Relaxed structures from a DFT study of a stack of Si3N4 on Si(111)

They can include metastable forms and reference structures, such as a clean host or a free molecule. Learned potentials proposed many of the starting structures, and made any amorphous part.

A periodic cell (H25N83Si172), relaxed in r2SCAN:
280
Lattice="11.5491 0 0 0 13.3358 0 -0.9832 0.6514 26.3475" pbc="T T T"
Si 1.614 3.392 0.493
Si 7.429 6.51 0.452
Si 11.142 6.687 0.465
Si 3.616 6.928 0.565
Si 11.224 0.313 0.732
Si 5.276 3.603 0.702
Si 1.789 10.186 0.656
Si 5.687 10.212 0.715
Si 3.492 0.19 0.773
Si 9.32 10.24 0.924
Si 9.344 3.389 1
Si 7.493 0.186 1.146
Si 1.644 5.692 1.177
Si 11.318 9.003 1.258
Si 7.474 8.858 1.387
Si 5.444 5.765 1.526
Si 3.686 9.102 1.455
Si 1.574 12.398 1.494
Si 5.467 12.41 1.548
Si 3.486 2.387 1.573
Si 7.26 2.48 1.606
Si 9.323 5.669 1.593
Si 11.325 2.414 1.718
Si 9.434 12.422 1.804
Si 1.672 5.696 3.664
Si 11.326 9.019 3.716
Si 7.45 8.986 3.79
Si 3.638 9.058 3.815
Si 3.559 2.394 3.917
Si 7.387 2.424 3.943
Si 9.354 5.719 3.93
Si 5.514 5.752 3.888
Si 1.632 12.4 3.865
Si 5.487 12.415 3.888
Si 11.307 2.386 4.026
Si 9.427 12.394 4.083
Si 1.693 7.909 4.534
Si 3.567 4.625 4.633
Si 9.399 7.955 4.62
Si 3.573 11.275 4.612
Si 7.422 11.252 4.602
Si 1.671 1.261 4.747
Si 5.486 1.292 4.712
Si 7.419 4.63 4.713
Si 11.319 4.634 4.652
Si 5.526 7.959 4.676
Si 11.333 11.213 4.687
Si 9.331 1.309 4.75
Si 1.695 7.912 6.929
Si -0.254 4.612 7.018
Si 3.59 4.605 7.021
Si 9.381 7.944 6.984
Si 5.518 7.958 7.029
Si -0.231 11.272 7.026
Si 3.594 11.278 6.956
Si 7.414 11.28 6.977
Si 1.68 1.274 7.092
Si 5.514 1.291 7.061
Si 9.339 1.286 7.098
Si 7.444 4.62 7.056
Si 1.692 10.145 7.719
Si 9.354 10.177 7.714
Si 1.655 3.514 7.85
Si -0.234 6.83 7.759
Si 3.604 6.812 7.802
Si 7.438 6.845 7.794
Si 5.499 10.187 7.801
Si -0.262 13.514 7.843
Si 3.611 13.472 7.802
Si 5.531 3.515 7.862
Si 9.36 3.502 7.866
Si 7.406 13.491 7.869
Si 1.692 10.178 10.042
Si 9.353 10.178 10.036
Si -0.23 6.817 10.107
Si 7.419 6.83 10.143
Si 3.633 13.462 10.135
Si 1.647 3.519 10.226
Si 5.57 3.511 10.249
Si 9.348 3.478 10.243
Si 3.629 6.785 10.171
Si 5.498 10.188 10.165
Si -0.255 13.549 10.214
Si 7.401 13.484 10.263
Si -0.25 9.076 10.716
Si 3.612 2.359 10.832
Si 3.561 9.024 10.839
Si 7.447 9.065 10.842
Si 9.358 5.738 10.874
Si 1.694 12.393 10.877
Si 9.373 12.365 10.885
Si 1.685 5.754 11.011
Si -0.278 2.441 11.119
Si 5.551 5.723 11.11
Si 5.475 12.36 11.118
Si 7.447 2.349 11.167
Si -0.274 9.08 13.003
Si 3.605 2.35 13.127
Si 9.358 5.807 13.193
Si 3.48 9.046 13.152
Si 7.401 9.081 13.16
Si 9.383 12.343 13.207
Si 1.674 12.451 13.213
Si 1.778 5.806 13.4
Si 7.47 2.307 13.646
Si -0.296 2.572 13.553
Si 5.596 5.734 13.556
Si 5.404 12.317 13.559
Si 9.367 8.049 13.877
Si -0.197 11.252 13.888
Si 1.664 1.364 14.028
Si 5.436 8.089 14.003
Si 7.454 11.246 14.027
Si 3.643 4.479 14.087
Si 1.532 8.062 14.077
Si -0.25 5.036 14.204
Si 3.39 11.123 14.175
Si 9.538 1.066 14.293
Si 5.314 1.213 14.337
Si 7.637 4.659 14.342
H 7.641 11.039 15.497
N 9.682 8.225 15.595
N 5.388 8.693 15.627
N 0.152 11.222 15.628
N 1.948 1.452 15.738
N 3.527 3.877 15.69
H 7.093 2.149 15.79
N -0.541 5.873 15.821
N 1.04 8.431 15.801
N 3.003 10.455 15.817
N 9.853 13.585 15.854
N 8.092 4.814 16.04
H 9.367 9.115 15.972
N 4.773 1.231 16.069
H 6.139 8.346 16.221
Si 3.336 2.24 16.313
Si -0.421 7.617 16.315
Si 1.332 10.107 16.325
H 1.533 0.771 16.38
Si 9.722 5.009 16.638
Si 4.305 9.571 16.629
H -0.301 3.169 16.657
Si -0.579 12.398 16.658
N 7.153 2.251 16.803
N 10.274 3.384 16.842
Si 8.768 13.359 17.192
Si 7.102 3.943 17.262
Si 4.023 4.395 17.276
N 7.046 13.011 17.261
Si 5.944 1.151 17.371
N 5.628 4.621 17.507
H 3.227 7.63 17.511
H 8.191 7.851 17.538
H 3.52 12.431 17.575
H 1.989 5.428 17.671
N 5.223 10.572 17.674
N 9.674 11.905 17.661
N 0.653 13.057 17.731
N 3.66 8.506 17.794
N 3.253 2.873 17.892
N 2.93 5.529 18.036
N 10.845 8.155 18.049
N 0.999 10.402 18.026
Si 6.617 11.503 18.032
H 0.314 0.559 18.2
N 9.589 5.802 18.165
Si 9.644 2.714 18.277
N 9.388 1.04 18.427
Si 9.283 7.427 18.405
N 7.855 10.359 18.529
N 3.225 12.162 18.509
N 8.171 3.609 18.64
Si 1.559 11.939 18.711
H 10.124 5.378 18.915
N 5.134 1.433 19.014
Si 0.093 9.338 19.041
H 0.163 3.508 19.147
Si 9.25 11.213 19.135
Si 4.459 11.156 19.174
Si 4.441 8.375 19.302
N -0.595 2.896 19.422
N 6.134 8.114 19.369
H 7.339 1.068 19.543
Si 3.76 2.551 19.452
N 5.892 12.068 19.479
Si 3.076 5.573 19.747
Si 7.35 9.254 19.679
Si 8.7 0.666 19.94
H 1.646 1.693 19.92
N 8.483 7.775 19.998
N 10.35 10.157 20.007
Si 7.791 4.179 20.172
N 3.713 7.118 20.15
Si 5.588 13.584 20.168
N 4.061 4.154 20.273
N 6.605 5.414 20.285
N 4.133 9.813 20.264
N 8.602 12.328 20.31
N 1.188 8.999 20.357
N 1.51 11.968 20.445
N 2.439 1.97 20.492
N 1.523 6.106 20.533
Si 6.832 7.012 20.469
Si 2.206 7.684 20.831
H 9.088 7.877 20.82
N 9.285 4.521 20.935
Si 10.38 3.159 20.996
N 9.178 1.815 21.153
N 6.775 3.237 21.232
Si 5.505 4.41 21.221
N 7.206 9.937 21.216
N 4.376 12.958 21.266
Si 1.366 10.489 21.373
N 6.576 0.653 21.567
Si 2.774 12.511 21.621
Si 7.747 11.552 21.713
N 0.337 3.912 21.785
Si 10.217 10.105 21.785
Si 0.665 5.573 21.904
Si 7.616 1.961 21.97
Si 3.775 9.646 22.035
N 6.532 7.356 22.142
Si 2.072 1.955 22.206
N 2.748 10.934 22.338
N 2.736 8.255 22.377
Si 9.428 5.039 22.524
N -0.84 6.209 22.521
Si 6.608 8.977 22.549
N 0.154 10.44 22.52
N 9.126 11.173 22.603
Si 5.494 13.139 22.572
N 9.613 8.701 22.759
N 2.425 13.672 22.772
N 5.184 4.991 22.866
N 6.537 11.894 23.009
H 2.607 5.484 23.105
N 5.084 9.551 23.068
N 0.598 1.917 23.189
N 3.333 2.693 23.243
N 8.054 5.508 23.319
N 1.687 5.885 23.286
N 9.954 3.622 23.412
Si 6.455 6.115 23.386
Si 0.102 3.524 23.49
N 7.816 1.907 23.667
Si 10.487 7.479 23.651
Si 1.979 7.546 23.776
Si 8.911 9.928 23.794
Si 3.301 1.076 24.028
Si 4.391 3.855 23.997
N 4.966 13.912 24.012
N 0.43 8.212 24.135
N 7.294 9.536 24.085
Si 5.949 10.657 24.073
Si 0.202 9.951 24.178
Si 6.361 1.533 24.559
Si 9.124 2.674 24.588
Si 0.588 1.706 24.898
N 5.606 2.993 24.867
N 10.182 10.177 24.906
Si 8.353 5.705 25.002
H 3.916 7.972 24.965
H 2.047 11.189 24.972
N 9.682 6.877 25.128
N 0.638 3.486 25.163
H 6.29 3.67 25.206
N 6.729 6.453 25.151
N 2.97 7.662 25.171
H 4.949 12.261 25.219
H 3.337 5.551 25.32
N 1.145 10.837 25.267
H 10.144 11.109 25.303
N 2.166 0.993 25.383
N 10.351 1.469 25.351
N 3.866 4.689 25.389
N 5.058 11.257 25.377
N 8.537 4.039 25.597
H 7.672 13.33 25.598
H 8.143 11.285 25.836
N 7.073 0.768 25.86

A periodic cell (H25N83Si172), relaxed in HSE06:
280
Lattice="11.5491 0 0 0 13.3358 0 -0.9832 0.6514 26.3475" pbc="T T T"
Si 1.617 3.39 0.494
Si 7.438 6.502 0.452
Si 11.147 6.684 0.463
Si 3.616 6.921 0.564
Si 11.23 0.314 0.726
Si 5.286 3.599 0.7
Si 1.784 10.182 0.65
Si 5.692 10.207 0.711
Si 3.495 0.189 0.771
Si 9.322 10.235 0.926
Si 9.353 3.385 0.994
Si 7.495 0.185 1.146
Si 1.646 5.688 1.185
Si 11.318 8.999 1.257
Si 7.477 8.85 1.388
Si 3.686 9.1 1.448
Si 5.448 5.761 1.523
Si 1.577 12.396 1.489
Si 5.471 12.405 1.547
Si 3.491 2.385 1.569
Si 7.267 2.479 1.603
Si 9.331 5.664 1.59
Si 11.332 2.411 1.716
Si 9.438 12.422 1.798
Si 1.673 5.694 3.666
Si 11.328 9.017 3.713
Si 7.451 8.983 3.79
Si 3.638 9.056 3.81
Si 3.56 2.393 3.913
Si 7.39 2.423 3.941
Si 9.356 5.716 3.929
Si 5.516 5.751 3.886
Si 1.633 12.399 3.861
Si 5.487 12.412 3.887
Si 11.309 2.385 4.025
Si 9.43 12.393 4.078
Si 1.694 7.908 4.534
Si 3.569 4.624 4.633
Si 9.402 7.953 4.619
Si 7.424 11.25 4.598
Si 3.573 11.273 4.61
Si 1.673 1.26 4.745
Si 5.487 1.29 4.709
Si 9.333 1.307 4.747
Si 7.421 4.629 4.712
Si 11.32 4.632 4.653
Si 5.525 7.958 4.675
Si 11.335 11.211 4.684
Si 1.695 7.911 6.929
Si -0.253 4.611 7.019
Si 3.59 4.603 7.02
Si 9.381 7.943 6.983
Si 5.516 7.957 7.027
Si -0.231 11.272 7.024
Si 3.592 11.277 6.954
Si 7.414 11.279 6.972
Si 1.68 1.274 7.089
Si 5.514 1.29 7.058
Si 9.339 1.285 7.095
Si 7.444 4.619 7.056
Si 1.691 10.145 7.719
Si 9.353 10.177 7.712
Si -0.234 6.828 7.76
Si 3.604 6.811 7.802
Si 7.437 6.844 7.791
Si 5.498 10.187 7.799
Si -0.262 13.514 7.841
Si 3.611 13.472 7.8
Si 1.656 3.513 7.852
Si 5.531 3.514 7.862
Si 9.36 3.5 7.866
Si 7.407 13.489 7.866
Si 1.69 10.178 10.042
Si 9.351 10.179 10.035
Si -0.231 6.816 10.107
Si 7.417 6.83 10.139
Si 3.63 13.464 10.133
Si 1.646 3.518 10.229
Si 5.569 3.51 10.248
Si 9.347 3.477 10.243
Si 3.626 6.784 10.171
Si 5.495 10.188 10.163
Si -0.255 13.551 10.212
Si 7.399 13.482 10.259
Si -0.253 9.076 10.715
Si 3.611 2.36 10.836
Si 3.557 9.023 10.838
Si 7.444 9.065 10.838
Si 9.355 5.738 10.871
Si 1.692 12.393 10.878
Si 9.373 12.367 10.883
Si 1.683 5.754 11.014
Si -0.279 2.441 11.124
Si 5.55 5.724 11.108
Si 5.47 12.362 11.113
Si 7.446 2.346 11.164
Si -0.28 9.082 13.004
Si 3.608 2.358 13.134
Si 9.352 5.805 13.191
Si 3.472 9.044 13.151
Si 7.396 9.084 13.156
Si 9.381 12.346 13.205
Si 1.67 12.454 13.214
Si 1.772 5.805 13.403
Si 5.396 12.322 13.55
Si 7.47 2.304 13.64
Si -0.297 2.572 13.561
Si 5.596 5.737 13.553
Si 9.362 8.046 13.876
Si -0.201 11.255 13.89
Si 1.67 1.368 14.034
Si 5.432 8.095 14.001
Si 7.446 11.252 14.013
Si 3.644 4.485 14.092
Si 1.523 8.063 14.076
Si -0.259 5.036 14.207
Si 3.384 11.12 14.173
Si 9.535 1.063 14.298
Si 5.319 1.217 14.34
Si 7.635 4.651 14.338
H 7.629 11.055 15.483
N 9.673 8.219 15.594
N 5.385 8.704 15.621
N 0.146 11.223 15.627
N 1.965 1.45 15.739
N 3.539 3.881 15.694
H 7.111 2.133 15.801
N -0.552 5.872 15.818
N 1.03 8.432 15.794
N 2.998 10.452 15.813
N 9.842 13.579 15.857
N 8.093 4.796 16.031
H 9.366 9.112 15.965
N 4.788 1.238 16.07
H 6.141 8.366 16.21
Si 3.351 2.244 16.31
Si -0.429 7.615 16.311
Si 1.326 10.106 16.32
H 1.538 0.786 16.386
Si 9.713 5.009 16.641
Si 4.302 9.575 16.628
H -0.294 3.19 16.676
Si -0.587 12.395 16.662
N 7.171 2.237 16.811
N 10.282 3.394 16.861
Si 8.763 13.364 17.2
Si 7.113 3.931 17.262
Si 4.036 4.391 17.284
N 7.043 13.011 17.274
Si 5.949 1.151 17.379
N 5.641 4.603 17.509
H 3.239 7.627 17.514
H 8.185 7.896 17.537
H 3.516 12.42 17.577
H 2.01 5.434 17.673
N 5.22 10.571 17.682
N 9.667 11.909 17.667
N 0.648 13.053 17.73
N 3.666 8.505 17.792
N 3.267 2.874 17.892
N 2.949 5.529 18.041
N 10.843 8.158 18.043
N 0.992 10.401 18.02
Si 6.614 11.505 18.043
H 0.3 0.544 18.208
N 9.565 5.819 18.154
Si 9.648 2.714 18.29
N 9.39 1.039 18.436
Si 9.275 7.445 18.394
N 7.851 10.362 18.532
N 3.219 12.153 18.509
N 8.18 3.612 18.642
Si 1.554 11.934 18.709
H 10.04 5.375 18.93
N 5.136 1.432 19.016
Si 0.088 9.34 19.037
Si 9.243 11.216 19.14
H 0.147 3.52 19.163
Si 4.452 11.155 19.179
Si 4.441 8.382 19.302
N -0.595 2.891 19.437
N 6.132 8.114 19.376
H 7.333 1.083 19.541
Si 3.771 2.558 19.453
N 5.886 12.063 19.486
Si 7.348 9.253 19.678
Si 3.086 5.577 19.75
Si 8.691 0.668 19.943
H 1.645 1.748 19.925
N 8.478 7.781 19.993
N 10.346 10.156 20.004
Si 7.796 4.175 20.176
N 3.711 7.128 20.151
Si 5.585 13.581 20.17
N 4.072 4.162 20.274
N 6.615 5.415 20.296
N 4.126 9.813 20.266
N 8.594 12.328 20.314
N 1.185 8.999 20.351
N 1.51 11.964 20.442
N 2.45 1.983 20.497
N 1.534 6.106 20.539
Si 6.836 7.015 20.474
Si 2.206 7.689 20.831
H 9.083 7.886 20.813
N 9.289 4.522 20.935
Si 10.376 3.156 21.009
N 9.174 1.815 21.155
N 6.777 3.236 21.231
Si 5.514 4.413 21.225
N 7.206 9.934 21.214
N 4.374 12.958 21.265
Si 1.363 10.484 21.369
N 6.576 0.652 21.565
Si 2.77 12.512 21.616
Si 7.742 11.546 21.71
N 0.335 3.914 21.788
Si 10.214 10.101 21.782
Si 0.667 5.574 21.904
Si 7.615 1.96 21.971
Si 3.767 9.648 22.032
N 6.537 7.354 22.146
Si 2.084 1.963 22.209
N 2.742 10.936 22.334
N 2.723 8.264 22.378
Si 9.437 5.037 22.524
N -0.836 6.207 22.524
Si 6.605 8.977 22.543
N 0.149 10.436 22.516
N 9.122 11.166 22.597
Si 5.493 13.14 22.569
N 9.612 8.698 22.755
N 2.434 13.679 22.768
N 5.2 4.984 22.872
N 6.533 11.89 23
H 2.602 5.483 23.117
N 5.08 9.552 23.061
N 0.612 1.926 23.192
N 3.342 2.695 23.253
N 8.067 5.51 23.322
N 1.684 5.886 23.286
N 9.956 3.61 23.4
Si 6.469 6.111 23.389
Si 0.105 3.527 23.49
N 7.817 1.905 23.668
Si 10.483 7.477 23.652
Si 1.97 7.545 23.774
Si 8.905 9.922 23.785
Si 3.306 1.08 24.028
Si 4.405 3.852 24.004
N 4.97 13.909 24.011
N 0.424 8.21 24.134
N 7.287 9.536 24.076
Si 5.947 10.656 24.065
Si 0.186 9.944 24.173
Si 6.364 1.527 24.561
Si 9.131 2.67 24.586
Si 0.598 1.717 24.899
N 5.608 2.983 24.882
N 10.168 10.163 24.906
Si 8.363 5.702 25.004
H 3.894 7.992 24.962
H 2.014 11.202 24.957
N 9.688 6.874 25.131
N 0.637 3.493 25.163
H 6.292 3.657 25.222
N 6.743 6.451 25.153
N 2.962 7.65 25.17
H 4.954 12.254 25.216
H 3.391 5.574 25.319
N 1.126 10.831 25.264
H 10.13 11.088 25.312
N 2.169 0.997 25.383
N 10.36 1.474 25.35
N 3.888 4.695 25.391
N 5.067 11.252 25.377
N 8.55 4.036 25.594
H 7.669 13.322 25.606
H 8.145 11.273 25.836
N 7.076 0.763 25.863
